Relaxed point defects in Sn3CdO7 (P-1)

Each is one defect in a periodic cell, named by the atoms that it adds and removes. Nearby atoms may have rearranged, and its site needn't be the most stable one. Unless it was free, the lattice is the bulk crystal's, which may come from another functional.

O in place of one Sn atom (Cd8O57Sn23, charge -3, atomic moments summing to 0.9 μB), loosely relaxed in r2SCAN:
88
Lattice="-6.6742 4.2315 -6.5223 7.7766 -2.6458 -6.3904 -1.932 -9.8466 -6.5138" pbc="T T T"
O -0.814 -7.789 -16.79
Cd -0.846 -4.874 -15.73
Sn 0.667 -8.343 -15.573
O -2.658 -5.975 -15.532
O -5.239 -6.452 -15.049
O 0.889 -6.351 -14.994
O 2.497 -8.482 -14.561
O 0.25 -1.357 -14.481
O -0.573 -8.909 -13.993
Sn -3.538 -6.565 -13.818
Sn 1.355 -3.001 -13.796
Sn 3.714 -10.009 -13.658
Sn 2.573 -6.515 -13.745
O -0.432 -3.949 -13.667
O -3.449 -4.571 -13.136
O 4.95 -11.552 -12.977
O 2.515 -4.476 -13.021
O -1.723 -6.514 -12.814
O -4.712 -7.151 -12.308
O 1.269 -7.103 -12.33
O -1.082 -0.001 -12.281
Sn -1.601 -4.506 -12.164
Sn -0.498 -7.997 -12.088
Sn -7.673 -4.532 -12.112
Sn -2.842 -0.957 -12.04
O -4.566 -2.174 -11.918
O 1.419 -2.033 -11.91
O 3.633 -9.179 -11.844
O -7.512 -2.688 -11.279
O -1.647 -2.533 -11.327
O 0.591 -9.617 -11.226
O -5.973 -4.839 -10.868
O 0.071 -4.579 -10.914
Cd 1.7 -6.089 -10.461
O -2.477 -5.036 -10.447
Sn 0.235 -2.592 -10.355
Cd -0.692 1.018 -10.397
Sn 2.566 -9.677 -10.285
Cd -4.231 -6.19 -10.341
O 3.497 -5.009 -10.269
Sn -5.76 -2.776 -10.322
O -0.6 -7.273 -10.174
O -3.02 -0.33 -10.095
O 2.886 -0.246 -10.072
O 5.532 -7.108 -9.927
O -4.091 -8.177 -9.32
O -6.069 -1.01 -9.312
O -0.204 -0.905 -9.293
O 2.138 -7.973 -9.245
O 1.772 -3.105 -9.168
Sn -1.111 -5.597 -9.078
O -4.303 -3.34 -9.126
Sn -3.524 1.398 -9.12
Cd -0.2 -9.136 -8.968
Sn 4.936 -5.541 -8.977
Cd -2.546 -2.231 -8.919
Cd 3.564 -2.04 -8.903
O -0.77 -3.581 -8.627
O 5.18 -3.591 -8.451
O 0.881 -5.698 -8.188
O -1.577 1.332 -8.129
O -2.486 -6.466 -8.025
Sn 0.969 -3.734 -7.471
O -4.652 0.878 -7.513
O 3.715 -6.065 -7.416
Sn 2.013 -7.295 -7.305
Sn -0.384 -0.251 -7.343
Sn 6.869 -3.663 -7.212
O 0.255 -8.219 -7.061
O -2.141 -1.157 -7.087
O 3.859 -1.135 -6.957
O 0.852 -1.785 -6.667
O -1.282 -5.076 -6.477
O -3.439 -3.674 -6.473
O 2.649 -3.677 -6.302
O -5.767 3.312 -6.337
O -0.22 -4.391 -5.947
Sn -3.397 -1.848 -5.64
Sn -4.575 1.778 -5.61
Sn 2.584 -1.697 -5.538
O -0.302 0.639 -5.425
O -3.438 0.15 -4.872
O -1.697 -1.86 -4.425
O 4.222 -1.871 -4.258
Cd -0.216 -3.497 -3.934
O 1.657 -2.416 -3.883
Sn -1.527 0.074 -3.855
O -0.066 -0.369 -2.559

O in place of one Sn atom (Cd8O57Sn23, charge +1, atomic moments summing to 2.6 μB), loosely relaxed in r2SCAN:
88
Lattice="-6.6742 4.2315 -6.5223 7.7766 -2.6458 -6.3904 -1.932 -9.8466 -6.5138" pbc="T T T"
O -0.837 -7.822 -16.779
O -2.598 -5.882 -15.551
Cd -0.647 -5.011 -15.621
Sn 0.617 -8.478 -15.527
O -5.162 -6.456 -15.071
O 0.776 -6.534 -14.901
O 0.296 -1.449 -14.661
O 2.612 -8.41 -14.603
O -0.561 -8.974 -13.941
Sn 3.74 -10.043 -13.784
Sn -3.468 -6.564 -13.843
Sn 2.423 -6.529 -13.709
O -0.371 -3.985 -13.662
Sn 1.353 -2.952 -13.666
O 4.969 -11.549 -13.075
O -3.44 -4.593 -13.117
O 2.528 -4.516 -13.062
O -1.696 -6.495 -12.77
O -4.737 -7.098 -12.358
O -1.01 -0.05 -12.383
O 1.27 -7.109 -12.211
Sn -2.799 -0.936 -12.186
Sn -7.704 -4.569 -12.101
Sn -1.638 -4.477 -12.143
O -4.451 -2.048 -12.086
Sn -0.518 -8.023 -12.045
O 3.727 -9.061 -11.907
O 1.464 -2.065 -11.837
O -1.578 -2.527 -11.349
O 0.654 -9.604 -11.24
O 0.021 -4.635 -10.887
O -6.081 -4.844 -10.742
Cd -4.279 -6.14 -10.468
Cd -0.697 0.93 -10.461
O 3.56 -5.099 -10.409
O -2.558 -4.938 -10.35
Sn 2.592 -9.656 -10.286
Cd 1.689 -6.045 -10.343
Sn 0.26 -2.646 -10.281
O -2.926 -0.271 -10.187
O -0.752 -7.347 -10.114
O 5.536 -7.25 -10.145
O 2.985 -0.297 -10.054
O -5.495 -2.233 -9.939
O -6.103 -1.11 -9.355
O -3.894 -8.06 -9.345
O -0.165 -0.932 -9.276
O 2.091 -7.977 -9.232
Sn -1.107 -5.61 -9.139
Sn 5.013 -5.566 -9.124
O 1.723 -3.24 -9.069
O -4.586 -2.891 -9.149
Cd -2.503 -2.2 -9.13
Sn -3.43 1.398 -9.119
Cd -0.143 -9.169 -8.911
Cd 3.525 -2.167 -8.897
O -0.847 -3.618 -8.574
O 5.239 -3.582 -8.551
O 0.799 -5.739 -8.155
O -1.53 1.332 -8.122
O -2.319 -6.177 -7.586
O 3.851 -6.113 -7.583
O -4.651 0.837 -7.525
Sn 2.048 -7.285 -7.278
Sn 0.854 -3.809 -7.325
Sn 6.916 -3.686 -7.287
Sn -0.385 -0.296 -7.331
O -2.188 -1.199 -7.196
O 3.864 -1.05 -7.051
O 0.265 -8.222 -6.975
O 0.809 -1.823 -6.587
O -3.455 -3.735 -6.524
O 2.687 -3.617 -6.38
O -5.771 3.285 -6.328
O -0.447 -4.436 -5.92
Sn -2.292 -5.247 -5.719
Sn -3.391 -1.751 -5.713
Sn 2.641 -1.674 -5.584
Sn -4.548 1.772 -5.62
O -0.327 0.629 -5.44
O -1.302 -6.884 -4.908
O -3.396 0.171 -4.858
O -1.697 -1.898 -4.468
O 4.327 -1.797 -4.341
Cd -0.038 -3.362 -4.078
O 1.786 -2.379 -3.875
Sn -1.485 0.087 -3.85
O 0.005 -0.436 -2.616

Cd in place of one O atom (Cd9O55Sn24, charge +2), loosely relaxed in r2SCAN:
88
Lattice="-6.6742 4.2315 -6.5223 7.7766 -2.6458 -6.3904 -1.932 -9.8466 -6.5138" pbc="T T T"
O -0.805 -7.794 -16.83
Sn 0.66 -8.413 -15.605
O -2.652 -5.915 -15.548
Cd -0.76 -5.024 -15.425
O -5.212 -6.393 -15.069
O 0.902 -6.46 -15.02
O 2.565 -8.487 -14.569
O 0.268 -1.415 -14.622
O -0.524 -8.877 -14.012
Sn 3.739 -10.017 -13.764
Sn -3.522 -6.534 -13.829
Sn 2.557 -6.557 -13.75
Sn 1.304 -3.004 -13.697
O -0.539 -3.808 -13.585
O 4.927 -11.538 -13.062
O -3.523 -4.572 -13.069
O 2.494 -4.532 -12.981
O -1.689 -6.444 -12.849
O -4.72 -7.218 -12.381
O -1.134 -0.016 -12.404
O 1.325 -7.057 -12.273
Sn -7.727 -4.562 -12.178
Sn -0.466 -7.935 -12.099
Sn -1.692 -4.47 -12.095
Sn -2.882 -0.953 -12.048
O 3.822 -9.108 -11.858
O -4.659 -2.137 -11.905
O 1.408 -2.057 -11.869
O 0.699 -9.558 -11.308
O -1.719 -2.516 -11.252
O -6.028 -4.8 -10.953
O 0.007 -4.594 -10.876
Cd -4.327 -6.163 -10.508
Cd -0.692 1.037 -10.549
Cd 1.708 -5.991 -10.396
O -2.547 -5.076 -10.373
Sn 2.579 -9.615 -10.288
O 3.656 -5.114 -10.276
Sn -5.757 -2.886 -10.331
Sn 0.199 -2.607 -10.304
O -0.671 -7.301 -10.148
O 5.577 -7.26 -10.058
O -3.176 -0.281 -10.114
O 2.991 -0.268 -10.08
O -0.25 -0.862 -9.355
O -3.874 -8.005 -9.331
O 2.175 -7.903 -9.265
Sn -1.105 -5.607 -9.118
O -4.292 -3.323 -9.06
O 1.705 -3.178 -9.109
O -6.248 -1.311 -9.122
Sn -3.492 1.488 -9.128
Cd -0.189 -9.167 -9.003
Sn 4.999 -5.707 -8.917
Cd 3.532 -2.156 -8.937
Cd -2.553 -2.142 -8.95
O 5.231 -3.654 -8.643
O -0.853 -3.602 -8.569
O -1.582 1.372 -8.184
O 0.803 -5.711 -8.113
O -2.28 -6.153 -7.509
Sn -0.347 -0.116 -7.469
O -4.675 0.827 -7.548
O 3.701 -6.099 -7.42
Sn 0.857 -3.779 -7.392
Sn 1.963 -7.308 -7.301
Sn 6.85 -3.678 -7.307
O 0.191 -8.208 -7.093
O -2.043 -1.225 -6.998
O 3.93 -1.167 -7.049
O 0.841 -1.72 -6.681
O -5.824 3.29 -6.38
O -3.418 -3.734 -6.334
O 2.565 -3.67 -6.26
O -0.46 -4.168 -5.863
Sn -4.616 1.802 -5.656
Sn -2.21 -5.266 -5.611
Sn -3.533 -1.709 -5.642
Sn 2.66 -1.648 -5.606
O -0.268 0.702 -5.5
Cd -0.798 -2.045 -5.154
O -0.981 -6.837 -4.838
O -3.477 0.19 -4.832
O 4.272 -1.795 -4.305
Cd 0.476 -3.964 -3.874
O 1.673 -2.24 -3.903
Sn -1.511 0.216 -3.87
O -0.054 -0.38 -2.619

Cd in place of one O atom (Cd9O55Sn24, charge +4), loosely relaxed in r2SCAN:
88
Lattice="-6.6742 4.2315 -6.5223 7.7766 -2.6458 -6.3904 -1.932 -9.8466 -6.5138" pbc="T T T"
O -0.831 -7.811 -16.913
Sn 0.615 -8.419 -15.65
O -2.668 -5.978 -15.511
Cd -0.808 -5.004 -15.421
O 0.852 -6.445 -15.052
O -5.234 -6.421 -14.926
O 2.485 -8.437 -14.55
O -0.49 -8.896 -14.029
Sn -3.489 -6.571 -13.772
Sn 2.531 -6.515 -13.778
Sn 1.295 -2.932 -13.828
Sn 3.712 -9.927 -13.737
O -0.561 -3.721 -13.62
O 4.916 -11.531 -13.245
O 2.487 -4.48 -13.115
O -3.556 -4.635 -12.989
O -1.625 -6.45 -12.861
Sn -7.797 -4.554 -12.276
O -1.043 -0.069 -12.328
O -4.535 -7.387 -12.155
O 1.383 -7.005 -12.234
Sn -0.366 -7.918 -12.112
Sn -1.635 -4.482 -12.111
Sn -2.792 -1.01 -12.079
O -4.686 -2.16 -11.877
O 1.415 -2.078 -11.915
O 3.823 -9.095 -11.838
O 0.726 -9.559 -11.265
O -1.694 -2.554 -11.231
O -6.109 -4.799 -11.026
O 0.075 -4.625 -10.887
Cd -0.699 0.989 -10.476
Cd -4.34 -5.819 -10.425
O -2.435 -5.087 -10.376
O 3.765 -5.101 -10.353
Cd 1.785 -5.949 -10.338
Sn -5.875 -2.897 -10.331
Sn 0.236 -2.642 -10.321
Sn 2.607 -9.573 -10.245
O -0.766 -7.417 -10.14
O -3.197 -0.308 -10.088
O 2.911 -0.305 -10.107
O 5.344 -7.361 -10.036
O -3.96 -7.745 -9.324
O -6.351 -1.21 -9.261
O -0.361 -0.956 -9.291
O 2.204 -7.871 -9.244
Cd -0.386 -9.394 -9.069
Sn -1.059 -5.684 -9.091
O -4.334 -3.315 -9.123
O 1.698 -3.147 -9.052
Sn -3.444 1.498 -9.075
Sn 4.94 -5.815 -8.867
Cd -2.525 -2.207 -8.907
Cd 3.593 -2.216 -8.942
O -0.863 -3.64 -8.567
O 4.974 -3.844 -8.401
O 6.963 -5.577 -8.236
O -1.579 1.294 -8.08
O 0.793 -5.699 -8.047
O -2.29 -6.108 -7.487
O -4.612 0.814 -7.513
O 3.661 -6.209 -7.372
Sn 0.787 -3.724 -7.35
Sn 6.707 -3.647 -7.42
Sn -0.275 -0.207 -7.424
Sn 1.904 -7.371 -7.274
O 0.115 -8.269 -7.228
O 3.967 -1.181 -7.052
O 0.909 -1.716 -6.588
O -1.804 -1.336 -6.559
O -5.855 3.295 -6.563
O -3.42 -3.698 -6.414
O 2.539 -3.716 -6.165
O -0.489 -4.004 -5.723
Sn -3.573 -1.711 -5.726
Sn -4.685 1.829 -5.668
Sn -2.202 -5.195 -5.599
Sn 2.739 -1.642 -5.586
O -0.152 0.711 -5.566
O -1.008 -6.839 -4.919
O -3.457 0.155 -4.823
Cd -0.434 -1.946 -4.61
Cd 1.197 -4.313 -4.281
Sn -1.635 0.955 -4.301
O 4.29 -1.79 -4.23
O 1.692 -2.208 -3.843
O -0.522 -0.341 -3.076

Cd in place of one O atom (Cd9O55Sn24, charge +3, atomic moments summing to 0.7 μB), loosely relaxed in r2SCAN:
88
Lattice="-6.6742 4.2315 -6.5223 7.7766 -2.6458 -6.3904 -1.932 -9.8466 -6.5138" pbc="T T T"
O -0.833 -7.814 -16.87
Sn 0.614 -8.429 -15.612
O -2.666 -5.969 -15.515
Cd -0.813 -4.99 -15.428
O -5.224 -6.403 -15.014
O 0.855 -6.449 -15.027
O 0.225 -1.368 -14.668
O 2.507 -8.457 -14.558
O -0.538 -8.891 -13.997
Sn -3.526 -6.561 -13.786
Sn 1.299 -2.956 -13.801
Sn 3.73 -9.944 -13.747
Sn 2.527 -6.538 -13.745
O -0.526 -3.795 -13.594
O 4.948 -11.518 -13.198
O 2.489 -4.497 -13.075
O -3.529 -4.586 -13.043
O -1.686 -6.462 -12.825
O -1.122 0.036 -12.431
O -4.685 -7.278 -12.296
O 1.321 -7.034 -12.25
Sn -7.772 -4.552 -12.218
Sn -0.447 -7.94 -12.084
Sn -1.659 -4.485 -12.105
Sn -2.795 -0.996 -12.095
O -4.658 -2.158 -11.869
O 1.406 -2.055 -11.912
O 3.82 -9.117 -11.841
O 0.712 -9.567 -11.285
O -1.683 -2.521 -11.268
O -6.09 -4.817 -10.967
O 0.032 -4.608 -10.873
Cd -4.336 -6.007 -10.513
Cd -0.699 0.977 -10.505
Cd 1.725 -5.984 -10.365
O -2.509 -5.042 -10.368
Sn 2.601 -9.598 -10.259
O 3.661 -5.059 -10.314
Sn -5.846 -2.925 -10.295
Sn 0.221 -2.618 -10.332
O -0.706 -7.343 -10.129
O -3.175 -0.298 -10.127
O 2.932 -0.296 -10.091
O 5.351 -7.323 -10.042
O 2.16 -7.896 -9.25
O -3.858 -7.824 -9.325
O -6.342 -1.212 -9.251
O -0.311 -0.92 -9.303
Sn -1.1 -5.633 -9.105
O -4.329 -3.294 -9.066
O 1.677 -3.168 -9.075
Sn -3.46 1.496 -9.096
Cd -0.238 -9.231 -9.003
Sn 4.962 -5.712 -8.936
Cd -2.542 -2.159 -8.899
Cd 3.502 -2.165 -8.931
O 5.205 -3.624 -8.709
O -0.882 -3.615 -8.574
O 0.779 -5.689 -8.056
O -1.596 1.312 -8.12
O -4.657 0.827 -7.558
O -2.284 -6.105 -7.486
O 3.685 -6.112 -7.431
Sn 0.775 -3.721 -7.369
Sn 6.815 -3.644 -7.394
Sn -0.338 -0.182 -7.4
Sn 1.94 -7.321 -7.289
O 0.172 -8.23 -7.122
O 3.971 -1.184 -7.057
O -1.912 -1.354 -6.792
O 0.873 -1.717 -6.597
O -5.834 3.306 -6.478
O -3.446 -3.728 -6.348
O 2.543 -3.709 -6.219
O -0.484 -4.058 -5.757
Sn -3.551 -1.725 -5.698
Sn -4.652 1.821 -5.676
Sn -2.207 -5.222 -5.59
Sn 2.718 -1.639 -5.605
O -0.264 0.687 -5.483
O -1.001 -6.839 -4.865
O -3.466 0.171 -4.856
Cd -0.439 -2.025 -4.609
Cd 1.197 -4.366 -4.313
O 4.285 -1.804 -4.264
Sn -1.607 0.497 -3.969
O 1.696 -2.276 -3.897
O -0.153 -0.421 -2.864

Cd in place of one O atom (Cd9O55Sn24, charge +5, atomic moments summing to 0.9 μB), loosely relaxed in r2SCAN:
88
Lattice="-6.6742 4.2315 -6.5223 7.7766 -2.6458 -6.3904 -1.932 -9.8466 -6.5138" pbc="T T T"
O -0.837 -7.831 -16.917
Sn 0.621 -8.43 -15.652
O -2.698 -5.963 -15.528
Cd -0.798 -5.093 -15.411
O 0.867 -6.458 -15.025
O -5.254 -6.41 -14.934
O 2.478 -8.439 -14.521
O -0.486 -8.878 -14.029
Sn -3.499 -6.558 -13.789
Sn 1.334 -2.945 -13.803
Sn 3.708 -9.935 -13.735
Sn 2.538 -6.525 -13.731
O -0.637 -3.587 -13.702
O 4.93 -11.542 -13.258
O -3.568 -4.628 -13.001
O 2.502 -4.481 -13.025
O -1.61 -6.419 -12.895
O -1.134 -0.038 -12.45
Sn -7.789 -4.552 -12.264
O -4.516 -7.364 -12.15
O 1.399 -6.97 -12.159
Sn -0.357 -7.893 -12.121
Sn -1.643 -4.45 -12.141
Sn -2.871 -1.035 -12.058
O -4.722 -2.167 -11.87
O 1.404 -2.056 -11.92
O 3.829 -9.115 -11.848
O 0.718 -9.548 -11.282
O -1.687 -2.525 -11.252
O -6.104 -4.805 -11.007
O 0.086 -4.621 -10.944
Cd -0.725 0.998 -10.535
Cd -4.323 -5.794 -10.388
O -2.427 -5.046 -10.393
Sn 2.592 -9.541 -10.265
Cd 1.912 -5.813 -10.303
Sn -5.86 -2.904 -10.302
Sn 0.241 -2.648 -10.322
O -0.927 -7.463 -10.167
O 4.017 -5.042 -10.218
O -3.206 -0.301 -10.093
O 2.909 -0.317 -10.107
O 5.33 -7.472 -10.024
O -4.016 -7.757 -9.316
O 2.176 -7.831 -9.276
O -0.321 -0.921 -9.348
O -6.333 -1.22 -9.225
Cd -0.399 -9.403 -9.104
Sn -1.066 -5.697 -9.117
O -4.326 -3.313 -9.075
O 1.733 -3.223 -9.092
Sn -3.451 1.51 -9.085
Cd 3.604 -2.225 -8.955
Cd -2.52 -2.189 -8.888
Sn 5.043 -6.035 -8.722
O -0.842 -3.63 -8.606
O 7.023 -5.562 -8.248
O 4.889 -3.964 -8.153
O 0.776 -5.707 -8.076
O -1.58 1.312 -8.097
O -2.296 -6.101 -7.503
Sn 6.805 -3.638 -7.453
Sn -0.272 -0.187 -7.469
O -4.595 0.812 -7.503
O 3.605 -6.224 -7.352
Sn 0.786 -3.732 -7.365
Sn 1.868 -7.387 -7.291
O 0.085 -8.28 -7.25
O 3.97 -1.213 -7.061
O -1.823 -1.344 -6.668
O 0.908 -1.716 -6.638
O -5.83 3.291 -6.552
O -3.436 -3.707 -6.328
O 2.502 -3.725 -6.148
O -0.506 -3.999 -5.737
Sn -3.516 -1.716 -5.685
Sn -4.664 1.822 -5.658
Sn -2.193 -5.226 -5.598
Sn 2.724 -1.637 -5.598
O -0.134 0.672 -5.579
O -0.989 -6.85 -4.913
O -3.413 0.161 -4.805
Cd -0.445 -1.911 -4.681
Cd 1.141 -4.285 -4.257
Sn -1.594 1.039 -4.326
O 4.273 -1.785 -4.24
O 1.667 -2.182 -3.848
O -0.626 -0.369 -3.081

Cd in place of one Sn atom (Cd9O56Sn23, charge -2), loosely relaxed in r2SCAN:
88
Lattice="-6.6742 4.2315 -6.5223 7.7766 -2.6458 -6.3904 -1.932 -9.8466 -6.5138" pbc="T T T"
O -0.87 -7.834 -16.821
Sn 0.631 -8.366 -15.598
O -2.591 -5.888 -15.532
Cd -0.64 -4.956 -15.536
O -5.154 -6.44 -15.081
O 0.757 -6.501 -14.814
O 2.528 -8.513 -14.569
O 0.203 -1.35 -14.562
O -0.549 -8.965 -13.98
Sn 3.727 -10.034 -13.808
Sn -3.474 -6.565 -13.834
Sn 2.519 -6.516 -13.777
Sn 1.374 -2.967 -13.757
O -0.417 -3.893 -13.586
O 4.972 -11.519 -13.096
O -3.446 -4.582 -13.125
O 2.58 -4.497 -13.028
O -1.672 -6.503 -12.815
O -4.703 -7.141 -12.356
O -1.067 0.004 -12.361
O 1.364 -7.127 -12.241
Sn -2.812 -0.945 -12.159
Sn -0.444 -8 -12.107
Sn -7.697 -4.55 -12.127
Sn -1.626 -4.49 -12.143
O -4.473 -2.086 -12.126
O 3.766 -9.121 -11.912
O 1.45 -2.068 -11.869
O 0.697 -9.602 -11.276
O -1.637 -2.53 -11.312
O -6.122 -4.865 -10.871
O 0.046 -4.62 -10.876
Cd -4.349 -6.054 -10.45
Cd -5.709 -2.649 -10.452
Cd 1.739 -6.032 -10.42
O -2.49 -5.103 -10.437
Cd -0.705 0.924 -10.428
Sn 2.632 -9.671 -10.302
O 3.535 -4.956 -10.296
Sn 0.234 -2.631 -10.297
O -0.657 -7.342 -10.152
O -2.977 -0.275 -10.172
O 5.41 -7.25 -10.092
O 2.923 -0.298 -10.052
O -3.866 -8.02 -9.378
O 2.152 -7.964 -9.296
O -0.21 -0.939 -9.269
O -6.236 -0.909 -9.241
Sn -1.079 -5.625 -9.145
Sn 5.023 -5.535 -9.093
Sn -3.454 1.411 -9.116
Cd -0.141 -9.187 -8.962
O -4.264 -3.432 -9.027
O 1.684 -3.171 -9.042
Cd -2.603 -2.195 -9.025
Cd 3.509 -2.141 -8.936
O -0.864 -3.631 -8.588
O 5.217 -3.521 -8.539
O 0.828 -5.715 -8.174
O -1.538 1.328 -8.128
O -2.319 -6.151 -7.591
O 3.823 -6.087 -7.562
O -4.625 0.898 -7.507
Sn 2.043 -7.295 -7.36
Sn 0.81 -3.779 -7.322
Sn 6.878 -3.648 -7.273
Sn -0.366 -0.275 -7.327
O 0.268 -8.219 -7.057
O -2.145 -1.194 -7.121
O 3.919 -1.166 -7.028
O 0.837 -1.788 -6.599
O -5.791 3.294 -6.364
O -3.456 -3.769 -6.286
O 2.632 -3.655 -6.333
O -0.447 -4.36 -5.898
Sn -2.237 -5.281 -5.654
Sn -3.381 -1.77 -5.657
Sn 2.651 -1.688 -5.584
Sn -4.563 1.806 -5.613
O -0.284 0.644 -5.434
O -1.218 -6.873 -4.9
O -3.382 0.19 -4.854
O -1.676 -1.895 -4.423
O 4.325 -1.815 -4.321
Cd -0.024 -3.415 -3.979
O 1.771 -2.307 -3.866
Sn -1.485 0.109 -3.86
O -0.014 -0.403 -2.608

Cd in place of one Sn atom (Cd9O56Sn23, charge -1, atomic moments summing to 0.9 μB), loosely relaxed in r2SCAN:
88
Lattice="-6.6742 4.2315 -6.5223 7.7766 -2.6458 -6.3904 -1.932 -9.8466 -6.5138" pbc="T T T"
O -0.848 -7.829 -16.819
Sn 0.64 -8.364 -15.586
O -2.599 -5.908 -15.541
Cd -0.686 -4.961 -15.514
O -5.158 -6.444 -15.085
O 0.783 -6.475 -14.832
O 2.565 -8.469 -14.575
O 0.219 -1.376 -14.587
O -0.545 -8.945 -13.977
Sn 3.736 -10.033 -13.799
Sn -3.478 -6.569 -13.839
Sn 2.492 -6.518 -13.731
Sn 1.375 -2.971 -13.749
O -0.405 -3.907 -13.58
O 4.971 -11.528 -13.09
O -3.444 -4.586 -13.125
O 2.583 -4.507 -13.048
O -1.686 -6.496 -12.793
O -4.713 -7.15 -12.37
O -1.055 -0.014 -12.361
O 1.341 -7.127 -12.218
Sn -2.815 -0.944 -12.16
Sn -0.466 -8.003 -12.087
Sn -7.695 -4.565 -12.137
Sn -1.638 -4.483 -12.131
O -4.473 -2.101 -12.1
O 3.78 -9.115 -11.901
O 1.457 -2.077 -11.866
O 0.688 -9.602 -11.27
O -1.634 -2.528 -11.309
O -6.094 -4.836 -10.866
O 0.028 -4.627 -10.868
Cd -4.338 -6.102 -10.478
Cd -5.777 -2.653 -10.459
Cd 1.72 -6.032 -10.392
O -2.527 -5.046 -10.391
Cd -0.696 0.937 -10.437
Sn 2.619 -9.671 -10.3
O 3.541 -4.996 -10.328
Sn 0.241 -2.632 -10.297
O -2.978 -0.279 -10.175
O -0.689 -7.342 -10.139
O 5.452 -7.247 -10.098
O 2.958 -0.274 -10.056
O -3.872 -8.029 -9.365
O 2.149 -7.966 -9.287
O -6.195 -0.918 -9.263
O -0.194 -0.932 -9.278
Sn -1.083 -5.621 -9.137
Sn 5.013 -5.541 -9.094
O -4.317 -3.353 -9.055
Sn -3.451 1.408 -9.119
Cd -0.145 -9.19 -8.957
O 1.693 -3.182 -9.049
Cd -2.561 -2.178 -9.047
Cd 3.511 -2.133 -8.93
O -0.866 -3.623 -8.58
O 5.212 -3.537 -8.537
O 0.822 -5.717 -8.165
O -1.536 1.326 -8.134
O -2.31 -6.157 -7.579
O 3.82 -6.094 -7.559
O -4.631 0.88 -7.513
Sn 2.041 -7.297 -7.349
Sn 0.817 -3.778 -7.323
Sn 6.88 -3.663 -7.276
Sn -0.362 -0.271 -7.335
O 0.265 -8.221 -7.052
O -2.146 -1.194 -7.135
O 3.906 -1.126 -7.035
O 0.838 -1.786 -6.604
O -3.442 -3.767 -6.351
O -5.791 3.285 -6.36
O 2.64 -3.651 -6.34
O -0.436 -4.37 -5.892
Sn -2.228 -5.28 -5.659
Sn -3.375 -1.765 -5.669
Sn 2.65 -1.686 -5.586
Sn -4.564 1.793 -5.618
O -0.293 0.641 -5.437
O -1.196 -6.878 -4.883
O -3.388 0.184 -4.849
O -1.683 -1.893 -4.428
O 4.326 -1.815 -4.331
Cd -0.033 -3.39 -3.988
O 1.773 -2.318 -3.869
Sn -1.485 0.107 -3.857
O -0.016 -0.414 -2.608

Sn in place of one O atom (Cd8O55Sn25, charge +2), loosely relaxed in r2SCAN:
88
Lattice="-6.6742 4.2315 -6.5223 7.7766 -2.6458 -6.3904 -1.932 -9.8466 -6.5138" pbc="T T T"
O -0.818 -7.834 -16.841
Sn 0.618 -8.419 -15.577
O -2.645 -5.937 -15.548
Cd -0.838 -4.871 -15.472
O -5.194 -6.453 -15.088
O 0.867 -6.379 -15.03
O 2.539 -8.491 -14.6
O 0.108 -1.393 -14.539
O -0.543 -8.955 -13.991
Sn 3.753 -10.011 -13.786
Sn -3.483 -6.546 -13.819
Sn 1.363 -2.951 -13.782
Sn 2.578 -6.57 -13.74
O -0.368 -3.954 -13.562
O 4.994 -11.531 -13.17
O -3.432 -4.534 -13.069
O 2.544 -4.532 -13.148
O -1.662 -6.52 -12.832
O -4.704 -7.14 -12.372
O 1.303 -7.173 -12.34
Sn -2.47 -1.209 -12.342
O -0.92 -0.019 -12.326
Sn -7.73 -4.579 -12.182
Sn -0.481 -8.059 -12.09
Sn -1.541 -4.597 -12.084
O 3.801 -9.124 -11.897
O 1.488 -2.08 -11.9
O 0.64 -9.691 -11.261
O -1.478 -2.66 -11.266
Sn -4.911 -0.601 -11.082
O -6.07 -4.859 -10.928
O 0.091 -4.687 -10.783
Cd -4.301 -6.134 -10.472
Cd 1.723 -6.124 -10.489
Sn 2.606 -9.733 -10.353
O -2.469 -5.123 -10.375
O 3.428 -4.913 -10.429
Cd -0.675 0.943 -10.403
Sn -5.867 -2.946 -10.279
Sn 0.352 -2.646 -10.321
O -0.649 -7.399 -10.137
O 5.449 -7.195 -10.122
O 2.956 -0.263 -10.088
O -3.091 -0.356 -10.03
O 2.13 -8.026 -9.394
O -3.822 -8.02 -9.346
O -0.218 -0.976 -9.288
O -6.175 -0.836 -9.345
Sn 4.877 -5.481 -9.216
Sn -1.035 -5.689 -9.106
O -4.316 -3.387 -9.073
O 1.731 -3.159 -9.017
Cd -2.499 -2.312 -9.031
Cd 3.536 -2.087 -8.969
Sn -3.379 1.401 -9.016
Cd -0.207 -9.239 -8.941
O -0.881 -3.723 -8.474
O 5.176 -3.55 -8.537
O 0.884 -5.736 -8.083
O -1.483 1.354 -8.136
O 3.794 -6.248 -7.713
Sn 2.057 -7.386 -7.508
O -2.247 -6.167 -7.513
O -4.661 0.908 -7.522
Sn 0.783 -3.726 -7.357
Sn -0.38 -0.279 -7.357
Sn 6.882 -3.659 -7.331
O -2.19 -1.144 -7.197
O 0.285 -8.205 -7.056
O 3.948 -1.16 -7.041
O 0.813 -1.772 -6.572
O -5.762 3.319 -6.445
O -3.381 -3.75 -6.344
O 2.558 -3.727 -6.287
Sn -3.462 -1.682 -5.766
O -0.156 -4.384 -5.654
Sn -2.163 -5.261 -5.625
Sn 2.667 -1.704 -5.639
Sn -4.579 1.832 -5.649
O -0.31 0.653 -5.471
O -3.425 0.241 -4.883
O -1.154 -6.899 -4.819
O -1.82 -1.787 -4.523
O 4.283 -1.885 -4.319
O 1.853 -2.736 -3.983
Sn -1.532 0.182 -3.922
Cd -0.212 -2.885 -3.753
O -0.032 -0.567 -2.755
